Relaxed structures from a DFT study of the etch step (*Ge)2(*GeH)Ge(OH) + HF(g) + H2O(g) → (*Ge)2(*GeH)GeF + H2O(g) + H2O(g) (HF replacing OH, with H2O as the proton's relay) on Ge(100)-(2×1), with one OH and one H on each dimer, and every OH on the same side of the row

They can include metastable forms and reference structures, such as a clean host or a free molecule. Learned potentials proposed many of the starting structures, and made any amorphous part.

A slab (FGe56H27O5), relaxed in r2SCAN+rVV10 with the first 32 atoms held:
89
Lattice="11.3135 0 0 0 11.3135 0 0 0 27.5" pbc="T T F"
H 3.679 0.85 6.012
H 9.329 0.845 6
H 4.81 1.982 6.005
H 10.466 1.981 6.005
H 0.845 3.673 6
H 6.507 3.678 6.012
H 1.98 4.81 6.005
H 7.639 4.811 6.005
H 3.673 6.502 6
H 9.335 6.507 6.012
H 4.809 7.637 6.005
H 10.467 7.639 6.005
H 0.85 9.335 6.012
H 6.502 9.33 6
H 1.982 10.467 6.005
H 7.637 10.466 6.005
Ge 2.828 0 6.94
Ge 8.485 0 6.94
Ge 0 2.828 6.94
Ge 5.657 2.828 6.94
Ge 2.828 5.657 6.94
Ge 8.485 5.657 6.94
Ge 0 8.485 6.94
Ge 5.657 8.485 6.94
Ge 1.414 1.414 8.354
Ge 7.071 1.414 8.354
Ge 4.243 4.243 8.354
Ge 9.899 4.243 8.354
Ge 1.414 7.071 8.354
Ge 7.071 7.071 8.354
Ge 4.243 9.899 8.354
Ge 9.899 9.899 8.354
Ge 11.291 0.021 9.761
Ge 8.498 2.806 9.759
Ge 2.808 2.85 9.761
Ge 0.024 5.643 9.76
Ge 5.635 5.676 9.762
Ge 2.846 8.458 9.759
Ge 8.465 8.507 9.762
Ge 5.682 11.298 9.759
Ge 4.253 1.422 11.09
Ge 7.06 4.233 11.096
Ge 9.906 7.079 11.095
Ge 1.41 9.893 11.087
Ge 9.89 1.412 11.247
Ge 7.072 9.902 11.25
Ge 1.417 4.249 11.25
Ge 4.242 7.069 11.252
Ge 8.504 5.635 12.438
Ge 2.862 11.284 12.429
Ge 5.641 2.839 12.491
Ge 11.308 8.5 12.482
Ge 8.474 0.007 12.718
Ge 11.306 2.831 12.688
Ge 2.83 5.658 12.72
Ge 5.66 8.484 12.699
Ge 1.507 1.334 13.92
Ge 6.99 1.494 14.028
Ge 9.829 4.307 14.014
Ge 7.148 6.978 13.955
Ge 1.34 7.147 14.014
Ge 4.187 9.966 14.017
Ge 4.292 4.175 14.068
Ge 9.963 9.853 14.053
Ge 9.034 7.901 15.21
Ge 0.588 10.815 15.226
Ge 5.132 0.516 15.283
Ge 3.321 2.263 15.265
Ge 7.985 3.336 15.294
Ge 6.219 5.115 15.251
Ge 10.818 6.151 15.279
Ge 2.323 9 15.267
H 5.494 0.143 16.731
H 8.349 2.976 16.739
H 11.167 5.807 16.731
O 5.85 8.395 16.744
H 2.671 8.651 16.726
O 0.348 0.234 16.862
O 2.751 2.658 16.915
O 5.789 5.686 16.916
H 5.666 7.433 16.875
O 8.542 8.196 16.952
H 7.592 8.464 16.961
H 2.03 2.061 17.16
H 5.253 8.868 17.331
H 6.597 5.631 17.463
H 11.255 10.941 17.49
H 8.461 6.871 17.586
F 8.324 5.939 17.896

A slab (FGe56H27O5), relaxed in r2SCAN+rVV10 with the first 32 atoms held:
89
Lattice="11.3135 0 0 0 11.3135 0 0 0 27.5" pbc="T T F"
H 3.679 0.85 6.012
H 9.329 0.845 6
H 4.81 1.982 6.005
H 10.466 1.981 6.005
H 0.845 3.673 6
H 6.507 3.678 6.012
H 1.98 4.81 6.005
H 7.639 4.811 6.005
H 3.673 6.502 6
H 9.335 6.507 6.012
H 4.809 7.637 6.005
H 10.467 7.639 6.005
H 0.85 9.335 6.012
H 6.502 9.33 6
H 1.982 10.467 6.005
H 7.637 10.466 6.005
Ge 2.828 0 6.94
Ge 8.485 0 6.94
Ge 0 2.828 6.94
Ge 5.657 2.828 6.94
Ge 2.828 5.657 6.94
Ge 8.485 5.657 6.94
Ge 0 8.485 6.94
Ge 5.657 8.485 6.94
Ge 1.414 1.414 8.354
Ge 7.071 1.414 8.354
Ge 4.243 4.243 8.354
Ge 9.899 4.243 8.354
Ge 1.414 7.071 8.354
Ge 7.071 7.071 8.354
Ge 4.243 9.899 8.354
Ge 9.899 9.899 8.354
Ge 11.294 0.024 9.762
Ge 2.804 2.848 9.761
Ge 8.513 2.82 9.76
Ge 0.008 5.631 9.759
Ge 5.638 5.68 9.763
Ge 2.859 8.474 9.759
Ge 8.461 8.504 9.763
Ge 5.67 11.281 9.757
Ge 4.229 1.395 11.085
Ge 7.094 4.267 11.098
Ge 9.884 7.058 11.096
Ge 1.435 9.916 11.09
Ge 9.904 1.425 11.249
Ge 1.398 4.236 11.246
Ge 4.252 7.083 11.252
Ge 7.056 9.887 11.253
Ge 5.702 2.783 12.398
Ge 0.043 8.451 12.407
Ge 2.814 0.021 12.508
Ge 8.462 5.694 12.526
Ge 11.305 2.837 12.734
Ge 2.818 5.663 12.67
Ge 5.654 8.483 12.749
Ge 8.482 11.31 12.672
Ge 4.332 4.142 13.861
Ge 9.991 9.803 13.879
Ge 7.012 1.47 14.003
Ge 9.817 4.33 14.038
Ge 1.345 7.129 14.01
Ge 4.158 9.974 14.038
Ge 1.459 1.362 14.093
Ge 7.124 7.034 14.141
Ge 3.429 2.338 15.217
Ge 6.145 5.043 15.212
Ge 0.464 10.748 15.247
Ge 5.155 0.513 15.278
Ge 7.967 3.322 15.282
Ge 10.803 6.182 15.295
Ge 9.094 8.03 15.279
Ge 2.279 9.009 15.267
H 5.522 0.179 16.734
H 8.3 2.954 16.735
H 11.205 5.822 16.733
H 2.6 8.637 16.731
O 3.277 3.167 16.829
O 9.038 8.907 16.835
O 5.443 5.351 16.868
O 11.2 11.113 16.898
H 4.735 4.708 17.045
H 5.248 6.961 17.121
H 10.484 10.493 17.116
O 5.408 7.94 17.193
H 2.893 2.61 17.514
H 4.576 8.345 17.455
H 8.495 8.506 17.544
H 6.535 8.024 18.147
F 7.358 8.004 18.682

A slab (FGe56H27O5), relaxed in r2SCAN+rVV10 with the first 32 atoms held:
89
Lattice="11.3135 0 0 0 11.3135 0 0 0 27.5" pbc="T T F"
H 3.679 0.85 6.012
H 9.329 0.845 6
H 4.81 1.982 6.005
H 10.466 1.981 6.005
H 0.845 3.673 6
H 6.507 3.678 6.012
H 1.98 4.81 6.005
H 7.639 4.811 6.005
H 3.673 6.502 6
H 9.335 6.507 6.012
H 4.809 7.637 6.005
H 10.467 7.639 6.005
H 0.85 9.335 6.012
H 6.502 9.33 6
H 1.982 10.467 6.005
H 7.637 10.466 6.005
Ge 2.828 0 6.94
Ge 8.485 0 6.94
Ge 0 2.828 6.94
Ge 5.657 2.828 6.94
Ge 2.828 5.657 6.94
Ge 8.485 5.657 6.94
Ge 0 8.485 6.94
Ge 5.657 8.485 6.94
Ge 1.414 1.414 8.354
Ge 7.071 1.414 8.354
Ge 4.243 4.243 8.354
Ge 9.899 4.243 8.354
Ge 1.414 7.071 8.354
Ge 7.071 7.071 8.354
Ge 4.243 9.899 8.354
Ge 9.899 9.899 8.354
Ge 11.293 0.025 9.762
Ge 2.802 2.85 9.76
Ge 8.515 2.813 9.759
Ge 0.009 5.634 9.761
Ge 5.64 5.68 9.761
Ge 2.853 8.475 9.761
Ge 8.463 8.502 9.763
Ge 5.673 11.282 9.758
Ge 4.23 1.399 11.081
Ge 7.093 4.259 11.09
Ge 9.887 7.062 11.103
Ge 1.423 9.915 11.095
Ge 1.397 4.236 11.249
Ge 4.25 7.08 11.246
Ge 9.905 1.422 11.255
Ge 7.066 9.89 11.252
Ge 5.696 2.789 12.398
Ge 0.028 8.465 12.43
Ge 2.817 0.02 12.497
Ge 8.477 5.666 12.514
Ge 11.301 2.838 12.741
Ge 2.816 5.668 12.669
Ge 5.656 8.483 12.731
Ge 8.486 11.309 12.686
Ge 4.327 4.15 13.869
Ge 9.985 9.811 13.937
Ge 7.014 1.483 13.994
Ge 1.343 7.132 14.005
Ge 4.162 9.974 14.024
Ge 1.468 1.359 14.083
Ge 9.821 4.327 14.064
Ge 7.133 7.014 14.093
Ge 3.432 2.336 15.213
Ge 6.147 5.054 15.208
Ge 5.162 0.515 15.262
Ge 7.962 3.319 15.299
Ge 10.821 6.181 15.311
Ge 9.071 7.989 15.275
Ge 2.308 8.988 15.273
Ge 0.505 10.743 15.259
H 5.526 0.182 16.719
H 8.274 2.894 16.736
H 11.276 5.835 16.731
H 2.671 8.612 16.719
O 3.272 3.144 16.836
O 5.425 5.428 16.851
O 8.776 8.759 16.871
O 11.294 11.164 16.924
H 4.723 4.79 17.056
H 10.564 10.588 17.189
H 8.136 8.262 17.402
H 2.833 2.591 17.491
F 8.722 5.505 17.473
H 8.063 6.059 17.908
H 6.182 6.441 17.851
O 6.892 6.988 18.294
H 6.668 7.05 19.226

A slab (FGe56H27O5), relaxed in r2SCAN+rVV10 with the first 32 atoms held:
89
Lattice="11.3135 0 0 0 11.3135 0 0 0 27.5" pbc="T T F"
H 3.679 0.85 6.012
H 9.329 0.845 6
H 4.81 1.982 6.005
H 10.466 1.981 6.005
H 0.845 3.673 6
H 6.507 3.678 6.012
H 1.98 4.81 6.005
H 7.639 4.811 6.005
H 3.673 6.502 6
H 9.335 6.507 6.012
H 4.809 7.637 6.005
H 10.467 7.639 6.005
H 0.85 9.335 6.012
H 6.502 9.33 6
H 1.982 10.467 6.005
H 7.637 10.466 6.005
Ge 2.828 0 6.94
Ge 8.485 0 6.94
Ge 0 2.828 6.94
Ge 5.657 2.828 6.94
Ge 2.828 5.657 6.94
Ge 8.485 5.657 6.94
Ge 0 8.485 6.94
Ge 5.657 8.485 6.94
Ge 1.414 1.414 8.354
Ge 7.071 1.414 8.354
Ge 4.243 4.243 8.354
Ge 9.899 4.243 8.354
Ge 1.414 7.071 8.354
Ge 7.071 7.071 8.354
Ge 4.243 9.899 8.354
Ge 9.899 9.899 8.354
Ge 11.294 0.023 9.76
Ge 2.804 2.849 9.76
Ge 8.514 2.816 9.759
Ge 0.006 5.633 9.762
Ge 5.639 5.68 9.761
Ge 2.856 8.474 9.759
Ge 8.462 8.503 9.763
Ge 5.672 11.281 9.758
Ge 4.231 1.397 11.083
Ge 7.094 4.263 11.092
Ge 9.881 7.059 11.104
Ge 1.427 9.913 11.091
Ge 9.904 1.421 11.249
Ge 1.399 4.236 11.246
Ge 4.255 7.083 11.247
Ge 7.06 9.887 11.254
Ge 5.703 2.786 12.398
Ge 0.032 8.458 12.421
Ge 2.813 0.02 12.498
Ge 8.46 5.681 12.525
Ge 11.303 2.834 12.731
Ge 2.821 5.668 12.664
Ge 5.658 8.482 12.745
Ge 8.483 11.311 12.679
Ge 4.334 4.15 13.86
Ge 9.988 9.811 13.913
Ge 7.013 1.478 14.004
Ge 9.821 4.324 14.04
Ge 1.352 7.133 14.002
Ge 4.157 9.976 14.026
Ge 1.461 1.357 14.083
Ge 7.131 7.028 14.139
Ge 3.426 2.34 15.201
Ge 6.14 5.046 15.226
Ge 5.154 0.517 15.268
Ge 7.971 3.326 15.291
Ge 10.83 6.164 15.292
Ge 9.113 7.994 15.277
Ge 2.3 8.994 15.276
Ge 0.489 10.742 15.254
H 5.513 0.187 16.726
H 8.294 2.957 16.746
H 11.244 5.809 16.723
H 2.654 8.619 16.723
O 3.26 3.168 16.815
O 5.406 5.265 16.891
O 8.96 8.737 16.903
O 11.23 11.147 16.903
H 4.657 4.647 16.978
H 10.535 10.52 17.156
H 2.87 2.611 17.497
H 8.896 8.013 17.551
F 8.908 6.299 18.098
H 6.289 5.25 18.245
H 8.109 5.876 18.516
O 6.92 5.257 19.02
H 6.503 5.788 19.703

A slab (FGe56H23O3), relaxed in r2SCAN+rVV10 with the first 32 atoms held:
83
Lattice="11.3135 0 0 0 11.3135 0 0 0 27.5" pbc="T T F"
H 3.679 0.85 6.012
H 9.329 0.845 6
H 4.81 1.982 6.005
H 10.466 1.981 6.005
H 0.845 3.673 6
H 6.507 3.678 6.012
H 1.98 4.81 6.005
H 7.639 4.811 6.005
H 3.673 6.502 6
H 9.335 6.507 6.012
H 4.809 7.637 6.005
H 10.467 7.639 6.005
H 0.85 9.335 6.012
H 6.502 9.33 6
H 1.982 10.467 6.005
H 7.637 10.466 6.005
Ge 2.828 0 6.94
Ge 8.485 0 6.94
Ge 0 2.828 6.94
Ge 5.657 2.828 6.94
Ge 2.828 5.657 6.94
Ge 8.485 5.657 6.94
Ge 0 8.485 6.94
Ge 5.657 8.485 6.94
Ge 1.414 1.414 8.354
Ge 7.071 1.414 8.354
Ge 4.243 4.243 8.354
Ge 9.899 4.243 8.354
Ge 1.414 7.071 8.354
Ge 7.071 7.071 8.354
Ge 4.243 9.899 8.354
Ge 9.899 9.899 8.354
Ge 11.291 0.021 9.76
Ge 8.497 2.809 9.763
Ge 2.808 2.851 9.76
Ge 0.023 5.641 9.76
Ge 5.635 5.676 9.763
Ge 2.848 8.458 9.758
Ge 8.464 8.507 9.761
Ge 5.681 11.297 9.759
Ge 4.252 1.424 11.09
Ge 7.062 4.242 11.104
Ge 9.905 7.079 11.094
Ge 1.413 9.893 11.084
Ge 9.89 1.412 11.247
Ge 1.417 4.247 11.249
Ge 7.071 9.901 11.249
Ge 4.239 7.064 11.253
Ge 2.853 11.292 12.43
Ge 5.646 2.836 12.491
Ge 8.503 5.648 12.453
Ge 0.003 8.492 12.472
Ge 8.478 0.001 12.713
Ge 11.31 2.829 12.687
Ge 2.826 5.656 12.723
Ge 5.652 8.487 12.698
Ge 1.5 1.331 13.934
Ge 6.988 1.479 14.024
Ge 9.839 4.311 14.012
Ge 7.154 7.007 13.98
Ge 1.339 7.147 14.02
Ge 9.968 9.837 14.028
Ge 4.174 9.97 14.011
Ge 4.285 4.165 14.067
Ge 6.241 5.105 15.213
Ge 0.569 10.805 15.227
Ge 5.135 0.506 15.289
Ge 3.326 2.254 15.27
Ge 7.997 3.319 15.276
Ge 10.804 6.164 15.282
Ge 9.028 7.944 15.253
Ge 2.318 9.001 15.275
H 5.504 0.123 16.729
H 8.351 2.98 16.731
H 11.167 5.796 16.728
H 2.686 8.647 16.724
O 0.284 0.203 16.861
O 2.77 2.682 16.916
F 5.933 5.636 16.866
O 8.617 8.516 16.907
H 2.068 2.079 17.194
H 8.034 7.897 17.36
H 11.105 10.924 17.44

A slab (FGe56H23O3), relaxed in r2SCAN+rVV10 with the first 32 atoms held:
83
Lattice="11.3135 0 0 0 11.3135 0 0 0 27.5" pbc="T T F"
H 3.679 0.85 6.012
H 9.329 0.845 6
H 4.81 1.982 6.005
H 10.466 1.981 6.005
H 0.845 3.673 6
H 6.507 3.678 6.012
H 1.98 4.81 6.005
H 7.639 4.811 6.005
H 3.673 6.502 6
H 9.335 6.507 6.012
H 4.809 7.637 6.005
H 10.467 7.639 6.005
H 0.85 9.335 6.012
H 6.502 9.33 6
H 1.982 10.467 6.005
H 7.637 10.466 6.005
Ge 2.828 0 6.94
Ge 8.485 0 6.94
Ge 0 2.828 6.94
Ge 5.657 2.828 6.94
Ge 2.828 5.657 6.94
Ge 8.485 5.657 6.94
Ge 0 8.485 6.94
Ge 5.657 8.485 6.94
Ge 1.414 1.414 8.354
Ge 7.071 1.414 8.354
Ge 4.243 4.243 8.354
Ge 9.899 4.243 8.354
Ge 1.414 7.071 8.354
Ge 7.071 7.071 8.354
Ge 4.243 9.899 8.354
Ge 9.899 9.899 8.354
Ge 11.291 0.021 9.759
Ge 8.497 2.811 9.763
Ge 2.809 2.851 9.76
Ge 0.023 5.64 9.76
Ge 5.636 5.676 9.763
Ge 2.85 8.458 9.758
Ge 8.464 8.506 9.76
Ge 5.68 11.297 9.759
Ge 4.253 1.424 11.09
Ge 7.063 4.244 11.106
Ge 9.904 7.077 11.093
Ge 1.415 9.893 11.081
Ge 9.891 1.413 11.245
Ge 1.419 4.248 11.249
Ge 7.069 9.899 11.248
Ge 4.241 7.064 11.254
Ge 2.853 11.292 12.43
Ge 5.647 2.836 12.49
Ge 8.501 5.651 12.459
Ge 0.006 8.489 12.465
Ge 8.478 0 12.708
Ge 11.311 2.83 12.685
Ge 2.828 5.656 12.724
Ge 5.653 8.486 12.7
Ge 1.499 1.331 13.934
Ge 6.989 1.476 14.02
Ge 9.841 4.311 14.012
Ge 7.154 7.009 13.992
Ge 1.34 7.148 14.017
Ge 9.97 9.836 14.013
Ge 4.173 9.969 14.013
Ge 4.288 4.165 14.067
Ge 6.245 5.098 15.219
Ge 0.561 10.806 15.22
Ge 5.136 0.505 15.288
Ge 3.327 2.253 15.267
Ge 8.002 3.312 15.274
Ge 10.807 6.164 15.28
Ge 9.039 7.95 15.252
Ge 2.311 9.005 15.273
H 5.504 0.125 16.729
H 8.358 2.964 16.726
H 11.172 5.802 16.727
H 2.67 8.655 16.725
O 0.26 0.192 16.855
O 2.774 2.684 16.913
F 5.937 5.614 16.876
O 8.661 8.546 16.905
H 2.07 2.083 17.193
H 8.124 7.914 17.397
H 11.071 10.91 17.422
